Relaxed structures from a DFT study of As on In's site near the interface of Al2O3 on In-terminated InAs(001)

They can include metastable forms and reference structures, such as a clean host or a free molecule. Learned potentials proposed many of the starting structures, and made any amorphous part.

A periodic cell (Al62As41H2In47O104), relaxed in r2SCAN:
256
Lattice="12.2171 0 0 0 12.2171 0 -0.1269 -0.2775 28.9809" pbc="T T T"
In 3.295 5.435 0.026
In 2.694 0.165 0.327
In 6.321 8.729 0.502
In 11.94 9.018 0.493
In 6.164 2.96 0.603
In 8.966 6.124 0.552
In 9.23 11.827 0.628
As 1.401 4.161 1.448
As 4.452 7.309 1.642
As 1.465 10.556 1.772
As 10.749 1.31 1.906
As 4.416 1.458 1.872
As 7.433 10.569 2.004
As 7.567 4.55 2.099
As 10.648 7.396 2.085
In 0.105 5.783 3.236
In 3.004 8.951 3.211
In 2.869 2.978 3.349
In 9.172 2.908 3.36
In 9.071 9.013 3.442
In 0.038 12.03 3.447
In 5.906 12.107 3.442
In 5.924 6.015 3.47
As 1.563 7.379 4.806
As 7.579 1.374 4.853
As 4.424 4.431 4.932
As 10.735 4.394 4.867
As 4.487 10.425 4.88
As 10.675 10.518 4.946
As 1.502 1.368 4.967
As 7.508 7.519 4.954
In 9.111 5.927 6.316
In 6.047 2.91 6.368
In -0.017 8.857 6.353
In 3.066 12.018 6.413
In 9.067 12.04 6.409
In 12.16 2.879 6.461
In 3.104 6.053 6.539
In 5.927 8.895 6.551
As 4.519 1.394 7.928
As 10.54 1.411 7.934
As 1.472 4.442 7.934
As 7.567 4.453 7.88
As 10.579 7.459 7.909
As 1.453 10.514 7.933
As 7.523 10.528 7.936
As 4.317 7.662 8.2
In 5.982 6.005 9.331
In 12.099 5.923 9.409
In 6.039 12.099 9.448
In 12.065 12.085 9.403
In 2.956 2.9 9.467
In 9.036 2.956 9.465
In 9.059 9.009 9.456
As 2.166 9.89 10.234
As 1.57 7.541 10.777
As 4.579 4.366 10.935
As 1.406 1.363 10.971
As 7.532 1.436 11.034
As 7.569 7.415 10.958
As 10.608 10.53 10.958
As 4.45 10.573 10.994
As 10.592 4.412 11.059
In 3.062 5.964 12.342
In 0.003 8.969 12.374
In 6.027 8.928 12.461
In 9.1 12.089 12.465
In 2.977 -0.019 12.586
In 12.108 2.824 12.562
In 6.006 2.915 12.636
In 9.091 5.983 12.593
As 1.456 4.488 13.914
As 4.385 7.512 13.934
As 10.79 7.499 13.92
As 7.439 10.658 13.89
As 1.4 10.569 13.971
As 10.652 1.228 14.175
As 4.455 1.423 14.24
As 7.464 4.528 14.19
In 9.168 9.178 15.157
In 8.775 2.589 15.37
In 3.164 3.331 15.518
In 0.009 5.954 15.519
In 2.914 9.158 15.539
In 5.741 6 15.645
H 8.215 7.72 15.641
In 12.003 11.677 15.723
In 5.875 11.884 15.717
O 7.209 1.314 16.001
O 4.729 10.097 16.122
O 10.975 9.913 16.255
O 4.006 5.032 16.518
O 10.898 5.122 16.751
O 6.372 7.546 16.936
O 1.382 6.721 16.988
O 3.758 7.725 17.137
O 1.176 0.082 17.223
Al 5.157 8.774 17.219
O 2.368 2.637 17.328
O 8.283 9.814 17.258
O 8.919 2.668 17.419
O 1.724 9.639 17.485
Al 3.027 6.119 17.593
O 9.736 7.732 17.589
Al 7.945 8.067 17.587
Al 9.796 5.953 17.735
Al 7.255 1.362 17.772
O 11.447 1.792 17.786
O 8.147 5.341 17.795
Al 10.733 9.198 17.845
O 6 0.085 17.94
Al 0.916 1.695 17.921
Al 1.322 8.08 18.133
O 8.651 0.464 18.448
Al 1.843 11.157 18.39
Al 8.659 10.956 18.527
Al 8.202 3.789 18.565
O 5.7 9.636 18.61
Al 9.972 1.759 18.709
O 6.711 2.796 18.73
O 10.422 10.667 18.797
O 11.987 8.46 18.912
O 3.415 11.486 18.92
Al 2.929 3.143 18.955
O 2.606 4.882 18.954
Al 5.092 11.247 18.999
O 2.422 7.361 19.308
O 7.561 7.711 19.317
O 5.515 5.135 19.432
O 10.009 5.889 19.48
O 1.587 2.133 19.585
O 9.195 3.052 19.857
Al 6.37 6.516 19.905
O 0.773 11.535 19.881
O 8.033 10.225 19.954
O 4.22 2.648 20.085
Al 5.788 3.547 20.051
Al 6.562 9.171 20.199
Al 11.18 11.519 20.152
O 10.604 0.946 20.305
O 0.225 6.188 20.334
Al 1.937 5.703 20.426
O 5.261 7.834 20.351
O 11.541 3.399 20.476
Al 11.126 5.046 20.531
Al 3.553 7.923 20.548
Al 11.634 7.832 20.568
Al 9.063 6.621 20.842
O 5.54 10.797 20.769
Al 0.829 2.803 21.031
O 9.891 8.167 20.961
O 2.973 9.433 21.233
O 7.459 6.085 21.252
Al 1.531 -0.052 21.414
Al 10.086 2.407 21.363
Al 8.923 9.743 21.433
O 3.091 6.518 21.503
O 10.605 10.543 21.525
O 3.287 0.096 21.62
Al 4.218 1.656 21.644
O 6.69 3.593 21.577
O 1.716 4.232 21.568
O 5.917 1.097 21.662
O 10.113 5.529 21.874
O 7.35 8.817 21.936
Al 4.083 10.663 21.933
O 0.306 8.29 21.959
O 0.825 1.41 22.1
Al 6.594 11.75 22.246
O 8.764 1.687 22.345
O 8.274 11.179 22.344
Al 1.661 9.347 22.512
O 0.845 10.944 22.468
Al 7.069 2.187 22.609
Al 7.083 5.155 22.723
O 3.819 2.716 22.935
O 10.981 2.988 22.928
O 5.276 5.178 22.998
Al 4.03 6.421 22.968
Al 11.421 10.774 23.1
O 4.825 7.933 23.155
O 5.363 10.943 23.178
Al 8.98 0.212 23.447
Al 1.509 4.582 23.352
O 0.139 5.621 23.4
Al 6.537 8.166 23.388
O 10.852 0.228 23.502
O 8.461 4.344 23.52
Al 12.071 1.709 23.648
Al 10.45 4.963 23.585
O 3.019 10.404 23.6
O 7.157 0.59 23.79
Al 0.028 7.435 23.795
O 1.804 8.229 23.834
Al 4.786 3.742 23.92
O 2.847 5.575 24.044
O 7.23 6.628 23.973
O 6.336 2.859 24.184
O 11.504 9.375 24.171
O 1.073 3.146 24.272
O 10.481 6.735 24.289
Al 4.267 11.32 24.456
O 8.943 11.347 24.947
O 6.579 9.088 24.97
O 4.49 0.699 25.058
Al 8.349 3.633 25.127
Al 2.684 9.175 25.065
O 0.642 0.902 25.231
Al 6.492 1.291 25.334
O 10.081 4.146 25.337
Al 7.499 10.475 25.535
O 4.511 4.522 25.555
Al 3.416 5.952 25.729
O 0.391 7.525 25.683
Al 7.329 6.406 25.766
O 3.58 7.753 25.775
O 4.224 10.159 25.787
O 8.182 2.013 25.898
Al 1.318 2.465 25.877
Al 12.002 9.272 25.896
Al 10.461 6.9 26.02
O 1.453 10.15 26.002
O 7.267 4.629 26.163
Al 5.215 8.441 26.18
O 6.458 11.742 26.221
O 11.402 10.921 26.408
Al 0.698 11.781 26.407
O 5.851 6.868 26.549
O 8.758 7.113 26.483
Al 9.721 11.178 26.545
Al 4.106 1.398 26.637
O 5.654 2.247 26.718
O 2.771 2.394 26.741
Al 5.677 4.046 26.778
Al 10.906 4.036 26.874
O 10.747 8.438 26.931
O 8.443 9.969 26.927
O 0.182 3.123 27.022
O 2.304 5.646 27.064
O 11.417 5.717 27.057
Al 5.126 10.983 27.122
Al 0.772 6.6 27.164
Al 8.734 1.784 27.606
O 4.056 -0.024 27.748
O 9.535 0.218 27.703
O 5.527 9.401 27.729
Al 9.114 8.57 27.756
O 10.061 2.901 27.944
O 0.974 0.352 27.99
H 9.152 5.058 28.057
O 5.032 4.253 28.409
O 0.971 7.58 28.544
O 7.555 1.557 28.844
In 11.948 2.033 28.81
O 8.036 7.726 28.928
O 10.02 9.738 28.97

A periodic cell (Al62As41H2In47O104, charge +1, net moment 1 μB), relaxed in r2SCAN:
256
Lattice="12.2171 0 0 0 12.2171 0 -0.1269 -0.2775 28.9809" pbc="T T T"
In 3.275 5.423 0.011
O 10.122 10.029 0.011
In 2.687 0.174 0.323
In 8.94 6.128 0.537
In 6.297 8.729 0.49
In 11.923 9.025 0.461
In 6.158 2.964 0.586
In 9.196 11.847 0.62
As 1.381 4.159 1.445
As 4.434 7.301 1.63
As 1.447 10.561 1.76
As 10.726 1.319 1.905
As 4.404 1.479 1.867
As 7.396 10.582 1.992
As 7.545 4.557 2.102
As 10.624 7.403 2.063
In 0.064 5.776 3.206
In 2.992 8.947 3.174
In 2.854 2.991 3.342
In 9.153 2.918 3.355
In 9.04 9.022 3.403
In 0.019 12.036 3.431
In 5.895 12.138 3.432
In 5.899 6.023 3.462
As 1.493 7.418 4.77
As 7.557 1.399 4.867
As 4.409 4.443 4.945
As 10.704 4.409 4.875
As 4.428 10.472 4.854
As 10.624 10.536 4.912
As 1.477 1.383 4.953
As 7.485 7.527 4.951
In 9.088 5.941 6.33
In 12.14 8.898 6.325
In 6.018 2.911 6.395
In 12.126 2.874 6.448
In 2.994 12.025 6.422
In 9.065 12.069 6.404
In 2.916 5.986 6.458
In 5.997 9.075 6.46
As 4.516 1.351 7.935
As 7.551 4.457 7.9
As 10.59 7.448 7.91
As 1.429 10.462 7.928
As 10.581 1.369 7.953
As 1.429 4.414 7.972
As 4.489 7.498 8.018
As 7.546 10.57 7.981
In 2.98 2.879 9.45
In 9.078 8.989 9.445
As 3.028 9.065 9.413
In 12.112 12.045 9.446
In 9.061 2.938 9.454
In 6.069 5.928 9.528
In 12.088 5.92 9.453
In 6.03 12.096 9.518
As 1.569 7.558 10.786
As 1.416 1.37 10.968
As 7.546 1.454 11.038
As 4.537 4.346 10.988
As 7.597 7.466 11.027
As 10.594 10.542 10.954
As 4.456 10.554 11.042
As 10.586 4.398 11.07
In 0.07 9.083 12.338
In 3.024 5.97 12.38
In 9.102 -0.108 12.484
In 6.039 8.978 12.536
In 2.942 -0.034 12.581
In 12.113 2.819 12.577
In 9.13 5.991 12.629
In 6.026 2.909 12.668
As 10.902 7.52 13.847
As 1.467 4.459 13.937
As 4.395 7.5 13.949
As 7.49 10.672 13.94
As 1.418 10.592 14.013
As 10.657 1.235 14.188
As 4.457 1.396 14.223
As 7.481 4.541 14.198
In 9.228 9.141 15.132
In 8.782 2.601 15.385
In 3.188 3.312 15.536
In 0.03 5.962 15.514
H 8.268 7.683 15.509
In 2.927 9.135 15.564
In 5.76 5.996 15.677
In 5.883 11.891 15.729
In 11.986 11.694 15.758
O 7.2 1.341 16.008
O 4.742 10.094 16.118
O 10.999 9.898 16.252
O 4.022 5.021 16.53
O 10.892 5.131 16.715
O 6.439 7.585 16.891
O 1.407 6.73 16.974
O 3.818 7.702 17.146
O 1.192 0.07 17.228
Al 5.195 8.778 17.211
O 2.375 2.625 17.336
O 8.337 9.805 17.271
O 8.936 2.674 17.428
O 1.743 9.623 17.485
Al 3.046 6.119 17.608
O 9.731 7.717 17.57
Al 7.961 8.086 17.637
Al 9.787 5.939 17.716
Al 7.252 1.368 17.78
O 11.45 1.756 17.778
O 8.137 5.329 17.773
Al 10.711 9.202 17.844
O 6.002 0.086 17.939
Al 0.923 1.681 17.931
Al 1.306 8.073 18.135
Al 1.853 11.142 18.397
O 8.649 0.469 18.45
Al 8.67 10.964 18.538
Al 8.204 3.79 18.571
O 5.738 9.637 18.603
Al 9.978 1.757 18.714
O 6.711 2.802 18.733
O 10.433 10.679 18.797
O 11.973 8.459 18.907
O 3.427 11.465 18.92
Al 2.927 3.142 18.964
O 2.603 4.881 18.958
Al 5.104 11.24 19.001
O 2.423 7.36 19.297
O 7.566 7.697 19.342
O 5.51 5.141 19.436
O 9.993 5.875 19.465
O 1.584 2.132 19.591
O 9.191 3.047 19.863
Al 6.356 6.517 19.933
O 0.781 11.532 19.884
O 8.04 10.221 19.958
O 4.22 2.649 20.088
Al 5.786 3.551 20.055
Al 6.563 9.178 20.217
Al 11.188 11.521 20.159
O 10.609 0.947 20.309
O 0.218 6.192 20.326
Al 1.929 5.701 20.428
O 5.255 7.845 20.352
O 11.538 3.403 20.46
Al 11.118 5.049 20.523
Al 3.544 7.928 20.544
Al 11.63 7.837 20.57
Al 9.052 6.625 20.827
O 5.542 10.791 20.77
Al 0.819 2.804 21.035
O 9.887 8.169 20.951
O 2.966 9.435 21.235
O 7.453 6.088 21.267
Al 1.532 -0.051 21.42
Al 10.084 2.409 21.365
Al 8.926 9.746 21.441
O 3.083 6.524 21.499
O 10.605 10.543 21.529
O 3.289 0.095 21.62
Al 4.217 1.656 21.646
O 6.686 3.598 21.581
O 1.706 4.236 21.571
O 5.917 1.098 21.661
O 10.109 5.54 21.865
O 7.349 8.822 21.945
Al 4.081 10.662 21.934
O 0.301 8.291 21.963
O 0.826 1.411 22.104
O 8.273 11.184 22.347
Al 6.593 11.755 22.254
O 8.763 1.693 22.351
Al 1.657 9.349 22.517
O 0.841 10.947 22.473
Al 7.066 2.191 22.609
Al 7.079 5.161 22.734
O 3.819 2.715 22.938
O 10.987 2.99 22.917
O 5.27 5.184 22.997
Al 4.023 6.427 22.966
Al 11.417 10.779 23.106
O 4.82 7.938 23.156
O 5.357 10.949 23.18
Al 8.977 0.218 23.449
Al 1.495 4.588 23.353
O 0.126 5.628 23.404
Al 6.532 8.17 23.395
O 10.85 0.233 23.508
O 8.463 4.355 23.521
Al 12.07 1.713 23.649
Al 10.438 4.978 23.582
O 3.014 10.405 23.601
O 7.152 0.596 23.793
Al 0.015 7.442 23.797
O 1.79 8.236 23.846
Al 4.782 3.748 23.918
O 2.836 5.581 24.04
O 7.221 6.633 23.986
O 6.336 2.869 24.187
O 11.494 9.379 24.178
O 1.067 3.152 24.277
O 10.468 6.745 24.296
Al 4.258 11.329 24.455
O 8.937 11.356 24.949
O 6.573 9.096 24.976
O 4.486 0.707 25.065
Al 8.344 3.641 25.126
Al 2.682 9.181 25.068
O 0.644 0.905 25.234
Al 6.488 1.298 25.337
O 10.079 4.147 25.334
Al 7.494 10.485 25.538
O 4.504 4.534 25.553
Al 3.399 5.956 25.722
O 0.368 7.524 25.693
Al 7.329 6.419 25.777
O 3.579 7.755 25.777
O 4.215 10.168 25.788
O 8.175 2.021 25.903
Al 1.315 2.47 25.879
Al 11.996 9.279 25.901
Al 10.464 6.913 26.029
O 1.447 10.15 26.01
O 7.264 4.639 26.163
Al 5.212 8.447 26.183
O 6.454 11.752 26.227
O 11.397 10.926 26.413
Al 0.694 11.784 26.408
O 8.76 7.129 26.495
Al 9.717 11.192 26.543
Al 4.101 1.41 26.64
O 5.859 6.883 26.573
O 5.65 2.259 26.727
O 2.765 2.404 26.754
Al 5.672 4.061 26.774
Al 10.902 4.039 26.869
O 8.44 9.983 26.931
O 0.175 3.122 27.024
O 10.751 8.447 26.962
O 2.289 5.644 27.059
O 11.401 5.719 27.073
Al 5.117 10.993 27.12
Al 0.759 6.598 27.172
Al 8.729 1.794 27.605
O 9.54 0.233 27.703
O 5.513 9.413 27.731
O 4.05 -0.012 27.754
Al 9.101 8.582 27.763
O 10.051 2.915 27.948
O 0.962 0.354 27.995
H 9.087 5.043 28.049
O 5.024 4.263 28.408
O 0.968 7.565 28.562
In 11.924 2.024 28.799
O 7.559 1.553 28.855
O 8.02 7.741 28.938

A periodic cell (Al62As41H2In47O104, charge +2), relaxed in r2SCAN:
256
Lattice="12.2171 0 0 0 12.2171 0 -0.1269 -0.2775 28.9809" pbc="T T T"
In 3.274 5.418 0.006
O 10.126 10.034 0.015
In 2.692 0.185 0.321
In 11.925 9.031 0.444
In 8.948 6.136 0.541
In 6.307 8.729 0.486
In 6.166 2.963 0.571
In 9.197 11.854 0.611
As 1.389 4.15 1.457
As 4.441 7.301 1.624
As 1.455 10.564 1.748
As 10.733 1.318 1.909
As 4.412 1.495 1.874
As 7.419 10.576 2.005
As 7.549 4.556 2.099
As 10.634 7.413 2.07
In 0.071 5.775 3.194
In 3.003 8.953 3.153
In 9.167 2.927 3.347
In 2.869 3.002 3.362
In 9.065 9.026 3.425
In 0.039 12.037 3.422
In 5.92 12.157 3.414
In 5.907 6.03 3.451
As 1.508 7.422 4.757
As 4.444 10.488 4.827
As 7.578 1.41 4.87
As 10.714 4.416 4.877
As 10.672 10.539 4.943
As 1.487 1.375 4.97
As 4.424 4.474 4.97
As 7.487 7.527 4.961
In 9.099 5.944 6.33
In 12.171 8.866 6.339
In 6.044 2.932 6.389
In 12.138 2.883 6.448
In 6.023 9.129 6.434
In 3.05 12.039 6.412
In 9.098 12.087 6.398
In 2.906 6.012 6.468
As 4.533 1.379 7.931
As 7.552 4.482 7.912
As 10.6 7.447 7.921
As 10.613 1.368 7.964
As 1.439 4.424 7.978
As 4.474 7.592 8.04
As 1.528 10.423 7.973
As 7.582 10.58 7.971
As 3.018 9.049 9.445
In 9.089 8.99 9.45
In 2.992 2.892 9.451
In 9.064 2.937 9.456
In 12.085 5.912 9.457
In 12.142 12.042 9.476
In 6.043 12.097 9.471
In 6.073 5.954 9.557
As 1.565 7.579 10.814
As 1.429 1.385 10.971
As 7.533 1.446 11.028
As 4.539 4.359 10.992
As 7.619 7.472 11.041
As 4.426 10.498 10.959
As 10.597 10.547 10.955
As 10.587 4.397 11.082
In 3.04 5.969 12.412
In 0.064 9.118 12.369
In 9.098 -0.101 12.478
In 6.03 8.94 12.548
In 2.915 -0.052 12.577
In 12.11 2.817 12.587
In 6.026 2.908 12.666
In 9.142 5.994 12.656
As 1.471 4.45 13.941
As 10.921 7.524 13.854
As 7.458 10.692 13.911
As 4.408 7.48 13.99
As 1.415 10.6 14.045
As 10.649 1.232 14.186
As 4.458 1.379 14.203
As 7.485 4.529 14.194
In 9.189 9.136 15.122
H 8.219 7.658 15.306
In 8.775 2.593 15.388
In 3.196 3.301 15.541
In 0.038 5.954 15.518
In 2.923 9.123 15.585
In 5.81 5.973 15.728
In 5.873 11.888 15.737
In 11.961 11.713 15.787
O 7.188 1.339 16.012
O 4.739 10.09 16.122
O 10.973 9.904 16.233
O 4.039 5.006 16.534
O 10.869 5.149 16.698
O 6.479 7.613 16.872
O 1.424 6.723 16.963
O 1.204 0.057 17.227
O 3.847 7.682 17.16
Al 5.207 8.775 17.21
O 2.374 2.617 17.334
O 8.321 9.826 17.258
O 8.942 2.676 17.424
O 9.681 7.729 17.527
O 1.731 9.602 17.482
Al 3.058 6.109 17.613
O 8.103 5.313 17.739
Al 9.744 5.946 17.689
Al 7.935 8.135 17.708
Al 7.237 1.363 17.786
O 11.446 1.714 17.755
Al 10.697 9.2 17.825
O 5.992 0.079 17.94
Al 0.923 1.667 17.932
Al 1.288 8.053 18.135
Al 1.851 11.123 18.398
O 8.639 0.473 18.453
Al 8.666 10.971 18.54
Al 8.195 3.787 18.565
O 5.76 9.626 18.604
Al 9.977 1.754 18.709
O 6.702 2.801 18.729
O 10.429 10.676 18.786
O 11.945 8.438 18.885
O 3.428 11.43 18.916
Al 2.919 3.137 18.967
O 2.598 4.877 18.957
Al 5.105 11.225 19.004
O 2.41 7.357 19.297
O 5.502 5.14 19.437
O 9.958 5.875 19.44
O 7.56 7.68 19.379
O 1.574 2.127 19.588
O 9.182 3.045 19.857
O 0.778 11.523 19.879
Al 6.333 6.512 19.967
O 8.041 10.203 19.951
O 4.213 2.645 20.089
Al 5.779 3.548 20.057
Al 6.55 9.18 20.246
Al 11.185 11.517 20.154
O 10.606 0.944 20.3
O 0.2 6.186 20.305
O 11.53 3.401 20.429
Al 1.914 5.697 20.427
O 5.239 7.85 20.36
Al 11.093 5.045 20.491
Al 3.527 7.927 20.547
Al 11.619 7.83 20.567
Al 9.033 6.627 20.82
O 5.538 10.783 20.773
O 9.879 8.166 20.947
Al 0.801 2.803 21.031
O 2.957 9.435 21.237
O 7.44 6.089 21.287
Al 1.53 -0.055 21.418
Al 10.077 2.407 21.358
Al 8.924 9.744 21.443
O 3.07 6.52 21.499
O 10.602 10.541 21.525
O 3.286 0.091 21.616
Al 4.211 1.654 21.649
O 6.679 3.598 21.582
O 1.692 4.232 21.566
O 5.912 1.098 21.661
O 10.101 5.538 21.846
Al 4.074 10.659 21.941
O 0.299 8.285 21.953
O 7.343 8.825 21.956
O 0.822 1.407 22.097
O 8.759 1.696 22.349
O 8.27 11.189 22.338
Al 6.59 11.76 22.263
Al 1.649 9.346 22.517
O 0.837 10.945 22.472
Al 7.061 2.193 22.609
Al 7.07 5.159 22.749
O 3.812 2.712 22.941
O 10.994 2.989 22.894
O 5.26 5.184 22.997
Al 4.012 6.426 22.966
Al 11.414 10.779 23.104
O 4.813 7.937 23.156
O 5.354 10.95 23.183
Al 1.484 4.584 23.349
Al 8.975 0.22 23.445
O 0.117 5.627 23.397
Al 6.524 8.168 23.406
O 10.847 0.233 23.506
O 8.464 4.358 23.522
Al 12.069 1.711 23.643
Al 10.434 4.984 23.57
O 3.012 10.405 23.605
O 7.15 0.598 23.793
Al 0.01 7.439 23.793
O 1.785 8.233 23.845
Al 4.774 3.748 23.919
O 2.825 5.576 24.04
O 7.21 6.631 24.001
O 6.332 2.873 24.188
O 11.493 9.375 24.174
O 1.058 3.15 24.276
O 10.463 6.746 24.293
Al 4.256 11.33 24.46
O 8.934 11.355 24.944
O 6.569 9.096 24.985
O 4.489 0.708 25.071
Al 8.348 3.644 25.127
Al 2.684 9.177 25.066
O 0.648 0.901 25.231
Al 6.486 1.301 25.338
O 10.085 4.141 25.327
Al 7.492 10.486 25.541
O 4.504 4.541 25.555
Al 3.387 5.952 25.719
O 0.363 7.517 25.692
Al 7.331 6.424 25.791
O 3.583 7.75 25.776
O 4.214 10.169 25.795
O 8.174 2.023 25.902
Al 1.315 2.466 25.877
Al 11.997 9.277 25.896
Al 10.469 6.914 26.027
O 1.448 10.144 26.011
O 7.269 4.642 26.168
Al 5.212 8.447 26.196
O 6.457 11.755 26.232
O 11.398 10.925 26.406
Al 0.698 11.78 26.403
O 8.767 7.134 26.5
Al 9.72 11.199 26.534
Al 4.103 1.417 26.643
O 5.872 6.893 26.604
O 5.652 2.265 26.733
O 2.765 2.408 26.754
Al 5.674 4.069 26.774
Al 10.905 4.036 26.862
O 8.446 9.989 26.934
O 0.175 3.115 27.026
O 10.76 8.447 26.971
O 2.285 5.641 27.061
O 11.398 5.716 27.074
Al 5.117 11 27.123
Al 0.755 6.594 27.174
Al 8.73 1.794 27.602
O 9.554 0.239 27.699
O 5.512 9.423 27.742
O 4.056 -0.002 27.762
Al 9.107 8.586 27.762
O 10.048 2.919 27.947
O 0.963 0.349 27.994
H 9.086 5.041 28.059
O 5.027 4.266 28.41
O 0.968 7.55 28.572
In 11.912 2.009 28.786
O 7.57 1.54 28.861
O 8.032 7.748 28.946
